Relaxed structures from a DFT study of the (221)[1-10] symmetric tilt grain boundary in β-Sn

They can include metastable forms and reference structures, such as a clean host or a free molecule. Learned potentials proposed many of the starting structures, and made any amorphous part.

One form of the boundary (Sn66), relaxed in r2SCAN:
66
Lattice="8.3204 0 0 4.1602 7.6143 0 0 0 29.5914" pbc="T T T"
Sn 7.678 2.194 0.017
Sn 9.793 5.363 0.487
Sn 3.56 0.902 0.889
Sn 5.623 4.048 1.263
Sn 11.876 7.124 1.789
Sn 1.473 2.694 2.173
Sn 7.675 5.771 2.696
Sn 5.651 1.427 3.066
Sn 3.617 4.427 3.541
Sn 1.525 0.09 3.875
Sn 7.702 3.189 4.29
Sn 9.804 6.418 4.802
Sn 3.686 1.601 5.383
Sn 5.679 4.841 5.838
Sn 9.997 3.695 6.175
Sn 12.16 7.446 6.19
Sn 7.768 6.484 7.036
Sn 4.838 2.79 7.931
Sn 8.622 1.979 8.075
Sn 3.374 5.339 8.299
Sn 2.719 0.74 9.162
Sn 8.895 5 9.406
Sn 6.632 1.977 10.193
Sn 4.928 6.446 10.559
Sn 2.608 3.236 10.975
Sn 8.92 7.526 11.261
Sn 6.836 4.522 11.695
Sn 8.915 1.39 12.237
Sn 11.077 5.883 12.627
Sn 4.751 2.725 13.099
Sn 6.877 7.281 13.533
Sn 8.935 4.114 13.907
Sn 6.842 0.904 14.366
Sn 4.802 5.42 14.813
Sn 2.688 2.252 15.283
Sn 8.921 6.713 15.684
Sn 6.857 3.566 16.059
Sn 0.604 0.491 16.585
Sn 11.007 4.921 16.969
Sn 4.806 1.843 17.492
Sn 6.83 6.187 17.862
Sn 8.863 3.187 18.337
Sn 10.955 7.524 18.671
Sn 4.779 4.425 19.086
Sn 2.677 1.196 19.598
Sn 8.794 6.013 20.179
Sn 6.801 2.773 20.634
Sn 0.321 0.168 20.985
Sn 2.483 3.919 20.97
Sn 4.712 1.13 21.831
Sn 7.643 4.824 22.726
Sn 3.859 5.636 22.871
Sn 9.107 2.275 23.095
Sn 9.761 6.875 23.957
Sn 3.585 2.615 24.202
Sn 5.848 5.637 24.989
Sn 7.552 1.168 25.354
Sn 9.872 4.378 25.77
Sn 3.56 0.088 26.057
Sn 5.644 3.092 26.491
Sn 3.566 6.224 27.033
Sn 1.404 1.731 27.423
Sn 7.729 4.889 27.894
Sn 5.604 0.333 28.329
Sn 3.545 3.501 28.702
Sn 5.638 6.71 29.162

One form of the boundary (Sn66), relaxed in r2SCAN:
66
Lattice="8.3204 0 0 4.1602 7.6143 0 0 0 29.5912" pbc="T T T"
Sn 4.762 2.902 0.441
Sn 6.882 6.002 0.887
Sn 8.927 1.554 1.358
Sn 2.68 4.709 1.758
Sn 4.777 0.24 2.134
Sn 6.844 3.317 2.66
Sn 4.767 6.499 3.045
Sn 2.726 1.965 3.566
Sn 8.91 5.233 3.937
Sn 6.784 0.621 4.411
Sn 4.716 3.896 4.747
Sn 6.86 6.997 5.16
Sn 8.918 2.61 5.673
Sn 10.875 5.408 6.253
Sn 4.722 1.034 6.709
Sn 4.564 7.501 7.045
Sn 6.563 3.641 7.06
Sn 2.633 2.677 7.906
Sn 9.725 6.597 8.801
Sn 5.941 5.787 8.946
Sn 7.027 1.532 9.169
Sn 3.523 4.547 10.032
Sn 1.506 1.193 10.276
Sn 7.93 5.785 11.064
Sn 5.474 2.639 11.429
Sn 11.953 7.044 11.845
Sn 9.802 3.719 12.132
Sn 3.565 0.716 12.565
Sn 5.647 5.197 13.107
Sn 7.645 2.077 13.498
Sn 9.81 6.533 13.969
Sn 3.524 3.476 14.404
Sn 1.466 0.306 14.777
Sn 7.719 4.712 15.237
Sn 5.599 1.613 15.683
Sn 3.553 6.06 16.154
Sn 9.8 2.905 16.554
Sn 7.703 7.375 16.93
Sn 5.636 4.298 17.455
Sn 7.713 1.115 17.84
Sn 9.755 5.65 18.361
Sn 3.571 2.381 18.732
Sn 5.697 6.994 19.207
Sn 7.765 3.718 19.542
Sn 5.62 0.617 19.956
Sn 3.562 5.005 20.469
Sn 1.606 2.206 21.049
Sn 7.758 6.581 21.505
Sn 7.916 0.113 21.84
Sn 5.917 3.974 21.855
Sn 9.847 4.937 22.702
Sn 2.756 1.017 23.597
Sn 6.54 1.827 23.742
Sn 5.453 6.082 23.964
Sn 8.958 3.067 24.828
Sn 10.975 6.422 25.072
Sn 4.551 1.83 25.86
Sn 7.007 4.976 26.225
Sn 0.527 0.57 26.64
Sn 2.678 3.895 26.927
Sn 8.915 6.899 27.361
Sn 6.834 2.417 27.902
Sn 4.836 5.537 28.293
Sn 2.67 1.082 28.765
Sn 8.956 4.139 29.2
Sn 11.015 7.308 29.572

One form of the boundary (Sn66), relaxed in r2SCAN:
66
Lattice="8.3204 0 0 4.1602 7.6143 0 0 0 29.5894" pbc="T T T"
Sn 11.043 5.998 0.027
Sn 4.769 1.559 0.494
Sn 6.84 4.708 0.897
Sn 0.614 0.244 1.267
Sn 2.682 3.316 1.797
Sn 8.925 6.506 2.179
Sn 6.884 1.96 2.709
Sn 4.747 5.237 3.072
Sn 2.618 0.62 3.548
Sn 8.87 3.901 3.88
Sn 11.013 6.991 4.3
Sn 4.75 2.615 4.81
Sn 6.709 5.408 5.392
Sn 8.875 1.036 5.843
Sn 2.393 3.642 6.196
Sn 8.717 7.504 6.179
Sn 6.786 2.677 7.043
Sn 5.56 6.603 7.938
Sn 10.093 5.791 8.083
Sn 2.864 1.535 8.306
Sn 7.677 4.547 9.166
Sn 5.662 1.193 9.415
Sn 3.764 5.786 10.199
Sn 9.63 2.642 10.566
Sn 7.788 7.043 10.98
Sn 5.636 3.721 11.268
Sn 7.724 0.716 11.702
Sn 9.804 5.2 12.245
Sn 3.481 2.074 12.633
Sn 5.647 6.533 13.106
Sn 7.683 3.472 13.538
Sn 5.624 0.307 13.915
Sn 3.558 4.708 14.37
Sn 1.437 1.616 14.821
Sn 7.712 6.055 15.288
Sn 5.641 2.907 15.691
Sn 11.866 7.37 16.062
Sn 9.798 4.298 16.592
Sn 3.556 1.109 16.973
Sn 5.597 5.654 17.504
Sn 7.733 2.377 17.867
Sn 9.862 6.995 18.343
Sn 3.611 3.713 18.674
Sn 1.467 0.623 19.095
Sn 7.731 4.999 19.604
Sn 5.772 2.207 20.186
Sn 3.606 6.579 20.637
Sn 3.764 0.11 20.974
Sn 10.088 3.972 20.991
Sn 5.695 4.938 21.837
Sn 6.921 1.012 22.732
Sn 2.387 1.824 22.878
Sn 9.616 6.079 23.101
Sn 4.804 3.067 23.961
Sn 6.818 6.421 24.209
Sn 8.716 1.829 24.994
Sn 2.85 4.972 25.36
Sn 4.692 0.572 25.775
Sn 6.844 3.894 26.063
Sn 4.757 6.898 26.496
Sn 2.677 2.414 27.04
Sn 8.999 5.541 27.428
Sn 6.833 1.081 27.901
Sn 4.798 4.142 28.333
Sn 6.856 7.307 28.709
Sn 8.922 2.906 29.165

One form of the boundary (Sn136), relaxed in r2SCAN:
136
Lattice="12.4805 7.6143 0 -4.1602 7.6143 0 0 0 30.3527" pbc="T T T"
Sn 1.146 4.289 0.364
Sn 5.331 11.966 0.451
Sn 7.347 7.546 0.827
Sn -0.972 7.42 0.901
Sn 1.03 10.647 1.211
Sn 9.347 10.506 1.346
Sn 3.222 6.079 1.723
Sn 7.418 13.708 1.817
Sn 1.193 1.73 2.004
Sn 5.224 9.315 2.062
Sn 7.257 4.853 2.443
Sn -1.018 4.737 2.528
Sn 1.203 7.95 2.991
Sn 9.415 7.753 3.146
Sn 3.17 3.461 3.473
Sn 7.272 10.974 3.596
Sn 5.308 6.748 3.831
Sn -0.866 1.848 4.069
Sn 3.144 9.904 4.168
Sn 9.173 13.243 4.408
Sn 1.155 5.387 4.601
Sn 5.096 12.764 4.771
Sn -0.609 8.568 5.265
Sn 7.562 8.494 5.426
Sn 5.378 4.228 5.577
Sn -1.245 4.01 6.051
Sn 0.751 0.542 6.166
Sn 4.739 8.764 6.304
Sn 7.271 12.892 6.895
Sn 2.864 5.22 7.034
Sn 7.476 5.897 7.222
Sn 9.315 9.688 7.438
Sn 0.938 9.561 7.539
Sn -1.167 6.569 7.755
Sn 0.95 3.195 8.05
Sn 5.168 11.068 8.173
Sn 3.066 7.785 8.532
Sn 11.295 7.826 8.55
Sn 5.21 4.713 9.043
Sn 9.304 12.303 9.064
Sn 7.226 9.266 9.541
Sn -1.184 9.201 9.553
Sn 0.956 5.935 9.841
Sn 9.216 6.106 9.855
Sn -1.045 2.993 10.365
Sn 3.106 10.512 10.355
Sn 5.172 7.4 10.717
Sn -3.25 7.382 10.763
Sn 3.046 4.2 11.212
Sn 7.153 11.882 11.169
Sn 0.98 8.68 11.629
Sn 9.307 8.802 11.679
Sn 7.177 5.523 12.055
Sn -1.15 5.609 12.12
Sn 0.972 2.406 12.539
Sn 5.146 10.008 12.527
Sn 3.086 6.886 12.928
Sn 11.355 7.001 13.026
Sn 5.096 3.742 13.415
Sn 9.253 11.428 13.386
Sn 7.243 8.187 13.806
Sn -1.107 8.258 13.831
Sn 0.973 5.091 14.232
Sn 5.131 12.749 14.202
Sn 3.029 9.539 14.645
Sn 11.351 9.662 14.741
Sn -3.165 6.444 15.149
Sn 5.156 6.419 15.105
Sn 7.174 10.94 15.54
Sn 2.989 3.263 15.627
Sn 0.973 7.682 16.003
Sn 9.293 7.809 16.078
Sn 7.29 4.582 16.387
Sn -1.027 4.722 16.522
Sn 5.098 9.15 16.9
Sn 0.903 1.52 16.994
Sn 3.096 5.913 17.238
Sn 7.127 13.499 17.18
Sn 1.063 10.376 17.619
Sn 9.338 10.492 17.704
Sn 7.117 7.279 18.167
Sn -1.095 7.476 18.323
Sn 5.15 11.768 18.649
Sn 1.048 4.255 18.772
Sn 3.012 8.48 19.007
Sn 9.186 13.38 19.245
Sn 5.177 5.325 19.344
Sn -0.853 1.985 19.585
Sn 7.166 9.841 19.778
Sn 3.224 2.464 19.948
Sn 8.93 6.661 20.441
Sn 0.758 6.735 20.602
Sn 2.943 11.001 20.753
Sn 9.566 11.219 21.227
Sn 7.57 14.687 21.342
Sn 3.581 6.465 21.48
Sn 1.049 2.336 22.071
Sn 5.456 10.008 22.211
Sn 0.844 9.331 22.398
Sn -0.995 5.541 22.615
Sn 7.383 5.667 22.716
Sn 9.488 8.66 22.932
Sn 7.371 12.033 23.226
Sn 3.153 4.161 23.349
Sn -2.975 7.403 23.726
Sn 5.254 7.443 23.708
Sn -0.984 2.925 24.24
Sn 3.111 10.515 24.22
Sn 1.094 5.962 24.717
Sn 9.505 6.028 24.73
Sn -0.895 9.122 25.031
Sn 7.364 9.294 25.017
Sn 5.215 4.717 25.531
Sn 9.366 12.236 25.541
Sn 3.148 7.828 25.893
Sn 11.571 7.847 25.94
Sn 1.167 3.347 26.346
Sn 5.274 11.028 26.388
Sn 7.34 6.548 26.805
Sn -0.987 6.426 26.855
Sn 1.143 9.706 27.231
Sn 9.471 9.619 27.297
Sn 3.174 5.221 27.703
Sn 7.348 12.822 27.716
Sn 5.235 8.342 28.105
Sn -3.034 8.227 28.202
Sn -0.933 3.8 28.563
Sn 3.224 11.487 28.592
Sn 1.078 7.041 28.982
Sn 9.427 6.971 29.008
Sn 3.189 2.48 29.379
Sn 7.347 10.137 29.408
Sn 5.292 5.689 29.821
Sn -3.031 5.567 29.917
Sn 3.164 8.809 30.282
Sn 11.485 8.785 30.325

One form of the boundary (Sn64), relaxed in r2SCAN:
64
Lattice="8.3204 0 0 4.1602 7.6143 0 0 0 28.7367" pbc="T T T"
Sn 9.603 5.259 0.449
Sn 3.376 0.826 0.953
Sn 5.378 3.949 1.347
Sn 11.616 7.096 1.758
Sn 9.525 2.612 2.169
Sn 7.481 5.665 2.645
Sn 5.45 1.34 3.181
Sn 3.304 4.334 3.579
Sn 5.471 7.566 3.825
Sn 7.564 3.063 4.444
Sn 9.631 6.333 4.659
Sn 3.276 1.745 5.364
Sn 5.507 4.945 5.635
Sn 7.669 0.096 6.044
Sn 7.675 6.496 6.806
Sn 9.014 2.5 7.202
Sn 4.778 2.886 7.774
Sn 3.492 5.553 8.062
Sn 2.689 0.821 8.844
Sn 9.046 5.038 8.967
Sn 7.017 2.005 9.546
Sn 5.088 6.468 10.261
Sn 2.814 3.358 10.614
Sn 5.005 0.083 10.776
Sn 7.051 4.516 11.239
Sn 9.112 1.455 11.826
Sn 11.22 6.039 12.277
Sn 4.999 2.72 12.619
Sn 7.141 7.36 13.088
Sn 9.124 4.218 13.495
Sn 7.053 1.007 14.009
Sn 5.045 5.482 14.36
Sn 2.878 2.356 14.817
Sn 9.105 6.788 15.322
Sn 7.103 3.665 15.715
Sn 0.865 0.518 16.127
Sn 2.956 5.002 16.537
Sn 4.999 1.949 17.013
Sn 7.03 6.274 17.549
Sn 9.176 3.28 17.947
Sn 7.009 0.049 18.193
Sn 4.917 4.552 18.813
Sn 2.85 1.281 19.028
Sn 9.205 5.87 19.732
Sn 6.973 2.67 20.003
Sn 4.811 7.518 20.412
Sn 4.806 1.118 21.175
Sn 3.467 5.115 21.57
Sn 7.703 4.729 22.142
Sn 8.988 2.061 22.431
Sn 9.791 6.794 23.213
Sn 3.435 2.576 23.335
Sn 5.464 5.609 23.915
Sn 7.393 1.146 24.63
Sn 9.666 4.256 24.983
Sn 7.475 7.531 25.145
Sn 5.429 3.099 25.607
Sn 3.369 6.159 26.194
Sn 1.261 1.575 26.646
Sn 7.482 4.895 26.987
Sn 5.339 0.254 27.457
Sn 3.357 3.397 27.863
Sn 5.427 6.608 28.377
Sn 7.435 2.133 28.728

One form of the boundary (Sn68), relaxed in r2SCAN:
68
Lattice="8.3204 0 0 4.1602 7.6143 0 0 0 30.4231" pbc="T T T"
Sn 11.246 7.433 0.021
Sn 4.975 2.989 0.443
Sn 7.119 6.146 0.848
Sn 9.168 1.662 1.34
Sn 2.988 4.811 1.838
Sn 5.02 0.348 2.174
Sn 7.078 3.528 2.612
Sn 5.109 6.654 3.058
Sn 2.949 2.037 3.581
Sn 9.138 5.366 3.902
Sn 7.102 0.789 4.337
Sn 5.016 3.83 4.902
Sn 7.098 7.05 5.398
Sn 9.101 2.718 5.59
Sn 11.355 5.779 5.872
Sn 4.99 1.309 6.631
Sn 6.993 4.37 7.202
Sn 0.599 0.142 7.306
Sn 9.732 5.027 8.118
Sn 2.687 2.275 8.276
Sn 6.987 1.87 8.971
Sn 5.583 5.83 9.35
Sn 9.63 7.178 10.143
Sn 3.372 4.306 10.469
Sn 1.231 1.088 10.728
Sn 7.501 5.628 11.521
Sn 5.4 2.427 11.705
Sn 11.697 6.949 12.261
Sn 9.535 3.686 12.54
Sn 3.329 0.649 13
Sn 5.331 5.046 13.552
Sn 7.446 1.965 13.906
Sn 9.564 6.397 14.336
Sn 3.23 3.291 14.846
Sn 1.235 0.181 15.232
Sn 7.505 4.625 15.655
Sn 5.361 1.469 16.06
Sn 3.312 5.952 16.552
Sn 9.493 2.804 17.049
Sn 7.461 7.266 17.386
Sn 5.402 4.086 17.824
Sn 7.371 0.961 18.27
Sn 9.532 5.578 18.792
Sn 3.342 2.248 19.114
Sn 5.379 6.825 19.548
Sn 7.464 3.784 20.113
Sn 5.382 0.564 20.609
Sn 3.38 4.896 20.801
Sn 1.125 1.835 21.083
Sn 7.491 6.305 21.843
Sn 5.487 3.244 22.413
Sn 11.881 7.472 22.517
Sn 2.748 2.588 23.33
Sn 9.794 5.339 23.488
Sn 5.493 5.744 24.182
Sn 6.897 1.784 24.562
Sn 2.851 0.436 25.355
Sn 9.109 3.308 25.681
Sn 11.249 6.526 25.94
Sn 4.979 1.986 26.732
Sn 7.081 5.188 26.916
Sn 0.783 0.666 27.473
Sn 2.946 3.928 27.752
Sn 9.151 6.965 28.212
Sn 7.149 2.568 28.764
Sn 5.034 5.649 29.118
Sn 2.916 1.217 29.548
Sn 9.25 4.323 30.058

The cleaved cell (Sn66), relaxed in r2SCAN:
66
Lattice="8.3204 0 0 4.1602 7.6143 0 0 0 42.5914" pbc="T T F"
Sn 3.065 4.732 6.962
Sn 2.81 0.074 7.368
Sn 8.805 5.534 8.017
Sn 7.015 1.501 8.158
Sn 4.551 6.648 8.653
Sn 3.026 2.625 9.024
Sn 4.902 0.25 9.8
Sn 7.172 4.002 9.832
Sn 9.019 1.579 10.502
Sn 11.273 5.861 11.065
Sn 4.81 3.012 11.467
Sn 6.972 7.295 11.892
Sn 9.067 4.201 12.29
Sn 6.914 0.923 12.676
Sn 4.922 5.588 13.309
Sn 2.721 2.248 13.59
Sn 8.99 6.839 14.085
Sn 6.916 3.622 14.383
Sn 0.643 0.605 14.968
Sn 2.723 4.984 15.322
Sn 4.838 1.943 15.817
Sn 6.873 6.253 16.205
Sn 8.888 3.278 16.713
Sn 10.987 7.588 17.055
Sn 4.816 4.504 17.456
Sn 2.719 1.267 17.955
Sn 8.817 6.084 18.559
Sn 6.851 2.801 18.972
Sn 0.399 0.129 19.334
Sn 2.518 3.981 19.313
Sn 4.745 1.184 20.187
Sn 7.7 4.838 21.094
Sn 3.894 5.632 21.262
Sn 9.145 2.264 21.414
Sn 9.802 6.919 22.304
Sn 3.584 2.623 22.582
Sn 5.899 5.631 23.362
Sn 7.595 1.206 23.691
Sn 9.909 4.412 24.132
Sn 3.593 0.093 24.414
Sn 5.673 3.083 24.871
Sn 3.612 6.28 25.37
Sn 1.443 1.74 25.768
Sn 7.737 4.9 26.254
Sn 5.64 0.344 26.696
Sn 3.539 3.558 27.056
Sn 5.651 6.711 27.545
Sn 7.743 2.198 27.974
Sn 9.754 5.35 28.445
Sn 3.585 0.96 28.795
Sn 5.668 4.022 29.166
Sn 11.841 7.089 29.765
Sn 1.503 2.707 30.183
Sn 7.64 5.813 30.63
Sn 5.656 1.428 31
Sn 3.684 4.448 31.398
Sn 1.525 0.203 31.841
Sn 7.648 3.228 32.307
Sn 9.793 6.242 32.754
Sn 3.833 1.11 33.41
Sn 5.474 4.943 33.847
Sn 12.136 7.406 34.063
Sn 9.666 3.859 34.659
Sn 7.824 6.244 35.149
Sn 7.2 2.358 35.226
Sn 4.183 2.985 35.629

The cleaved cell (Sn66), relaxed in r2SCAN:
66
Lattice="8.3204 0 0 4.1602 7.6143 0 0 0 42.5914" pbc="T T F"
Sn 1.339 0.935 6.862
Sn 6.957 1.885 7.671
Sn 9.529 5.197 7.804
Sn 3.073 2.855 8.483
Sn 5.221 6.313 8.708
Sn 5.075 0.206 9.201
Sn 7.194 4.252 9.382
Sn 9.097 1.56 9.907
Sn 11.185 5.668 10.351
Sn 4.909 2.969 10.946
Sn 6.95 7.181 11.201
Sn 6.858 0.709 11.93
Sn 9.011 4.152 11.855
Sn 4.917 5.497 12.794
Sn 2.771 2.104 12.983
Sn 8.999 6.755 13.561
Sn 6.9 3.412 13.857
Sn 0.607 0.557 14.372
Sn 2.699 4.814 14.702
Sn 4.762 1.87 15.303
Sn 6.81 6.107 15.557
Sn 8.839 3.216 16.203
Sn 10.913 7.442 16.385
Sn 4.744 4.44 16.905
Sn 2.618 1.084 17.368
Sn 8.775 5.976 17.951
Sn 6.758 2.681 18.446
Sn 0.248 0.113 18.773
Sn 2.451 3.847 18.769
Sn 4.609 1.143 19.64
Sn 7.587 4.807 20.474
Sn 3.791 5.586 20.682
Sn 9.055 2.245 20.856
Sn 9.714 6.899 21.729
Sn 3.52 2.617 22.043
Sn 5.815 5.633 22.777
Sn 7.507 1.166 23.125
Sn 9.773 4.394 23.538
Sn 3.514 0.066 23.874
Sn 5.622 3.084 24.294
Sn 3.526 6.214 24.762
Sn 1.35 1.739 25.207
Sn 7.646 4.904 25.73
Sn 5.611 0.332 26.107
Sn 3.498 3.525 26.471
Sn 5.53 6.723 26.951
Sn 7.68 2.198 27.442
Sn 9.764 5.352 27.872
Sn 3.517 0.931 28.173
Sn 5.577 4.043 28.638
Sn 11.817 7.1 29.212
Sn 1.476 2.684 29.586
Sn 7.647 5.8 30.054
Sn 5.506 1.402 30.436
Sn 3.569 4.423 30.994
Sn 1.528 0.122 31.3
Sn 7.589 3.158 31.487
Sn 9.751 6.403 32.166
Sn 3.659 1.574 32.863
Sn 5.689 4.983 33.242
Sn 12.098 7.503 33.529
Sn 10.303 3.989 33.953
Sn 7.787 2.648 34.399
Sn 7.914 6.559 34.476
Sn 4.976 2.749 35.304
Sn 3.813 5.471 35.73

The cleaved cell (Sn66), relaxed in r2SCAN under constraints:
66
Lattice="8.3204 0 0 4.1602 7.6143 0 0 0 42.5914" pbc="T T F"
Sn 2.982 4.662 6.967
Sn 2.718 0.013 7.38
Sn 8.714 5.465 8.001
Sn 6.925 1.422 8.181
Sn 4.47 6.564 8.666
Sn 2.946 2.564 9.038
Sn 4.807 0.161 9.809
Sn 7.088 3.94 9.826
Sn 8.934 1.508 10.504
Sn 11.182 5.812 11.083
Sn 4.749 2.918 11.466
Sn 6.88 7.297 11.928
Sn 8.994 4.11 12.288
Sn 6.839 0.868 12.699
Sn 4.867 5.498 13.286
Sn 2.688 2.252 13.65
Sn 8.921 6.713 14.051
Sn 6.857 3.566 14.426
Sn 0.604 0.491 14.952
Sn 11.007 4.921 15.336
Sn 4.806 1.843 15.859
Sn 6.83 6.187 16.229
Sn 8.863 3.187 16.704
Sn 10.955 7.524 17.038
Sn 4.779 4.425 17.453
Sn 2.677 1.196 17.965
Sn 8.794 6.013 18.546
Sn 6.801 2.773 19.001
Sn 2.483 3.919 19.337
Sn 0.321 0.168 19.352
Sn 4.712 1.13 20.199
Sn 7.643 4.824 21.094
Sn 3.859 5.636 21.238
Sn 9.107 2.275 21.462
Sn 9.761 6.875 22.324
Sn 3.585 2.615 22.569
Sn 5.848 5.637 23.356
Sn 7.552 1.168 23.722
Sn 9.872 4.378 24.137
Sn 3.56 0.088 24.424
Sn 5.644 3.092 24.858
Sn 3.566 6.224 25.4
Sn 1.404 1.731 25.79
Sn 7.729 4.889 26.262
Sn 5.604 0.333 26.696
Sn 3.545 3.501 27.069
Sn 5.638 6.71 27.529
Sn 7.678 2.194 27.976
Sn 9.751 5.326 28.447
Sn 3.567 0.92 28.826
Sn 5.639 4.034 29.184
Sn 11.831 7.075 29.764
Sn 1.474 2.686 30.174
Sn 7.632 5.799 30.637
Sn 5.648 1.42 31.005
Sn 3.648 4.431 31.41
Sn 1.504 0.183 31.846
Sn 7.641 3.212 32.317
Sn 9.777 6.246 32.763
Sn 3.809 1.112 33.405
Sn 5.462 4.94 33.842
Sn 12.119 7.404 34.077
Sn 9.644 3.866 34.67
Sn 7.185 2.358 35.24
Sn 7.801 6.252 35.153
Sn 4.165 2.984 35.625

The cleaved cell (Sn66), relaxed in r2SCAN under constraints:
66
Lattice="8.3204 0 0 4.1602 7.6143 0 0 0 42.5914" pbc="T T F"
Sn 1.268 0.993 6.871
Sn 6.867 1.941 7.66
Sn 9.426 5.265 7.765
Sn 2.975 2.947 8.473
Sn 5.136 6.354 8.689
Sn 4.97 0.259 9.178
Sn 7.104 4.312 9.365
Sn 9 1.6 9.895
Sn 11.086 5.778 10.338
Sn 4.811 2.973 10.916
Sn 6.854 7.31 11.218
Sn 8.953 4.164 11.78
Sn 6.804 0.801 11.975
Sn 4.836 5.51 12.72
Sn 2.688 2.252 13.058
Sn 8.921 6.713 13.459
Sn 6.857 3.566 13.834
Sn 0.604 0.491 14.36
Sn 11.007 4.921 14.744
Sn 4.806 1.843 15.267
Sn 6.83 6.187 15.637
Sn 8.863 3.187 16.112
Sn 10.955 7.524 16.446
Sn 4.779 4.425 16.861
Sn 2.677 1.196 17.373
Sn 8.794 6.013 17.954
Sn 6.801 2.773 18.409
Sn 2.483 3.919 18.745
Sn 0.321 0.168 18.76
Sn 4.712 1.13 19.606
Sn 7.643 4.824 20.501
Sn 3.859 5.636 20.646
Sn 9.107 2.275 20.87
Sn 9.761 6.875 21.732
Sn 3.585 2.615 21.977
Sn 5.848 5.637 22.764
Sn 7.552 1.168 23.129
Sn 9.872 4.378 23.545
Sn 3.56 0.088 23.832
Sn 5.644 3.092 24.265
Sn 3.566 6.224 24.808
Sn 1.404 1.731 25.198
Sn 7.729 4.889 25.669
Sn 5.604 0.333 26.104
Sn 3.545 3.501 26.477
Sn 5.638 6.71 26.936
Sn 7.678 2.194 27.383
Sn 9.806 5.344 27.857
Sn 3.56 0.932 28.198
Sn 5.62 4.042 28.64
Sn 11.877 7.101 29.164
Sn 1.485 2.679 29.555
Sn 7.686 5.802 30.039
Sn 5.568 1.377 30.429
Sn 3.594 4.415 30.973
Sn 1.556 0.116 31.283
Sn 7.621 3.163 31.478
Sn 9.786 6.383 32.156
Sn 3.686 1.593 32.823
Sn 5.717 4.981 33.227
Sn 12.129 7.489 33.515
Sn 10.331 3.978 33.952
Sn 7.815 2.634 34.386
Sn 7.933 6.583 34.449
Sn 5 2.736 35.284
Sn 3.85 5.462 35.721
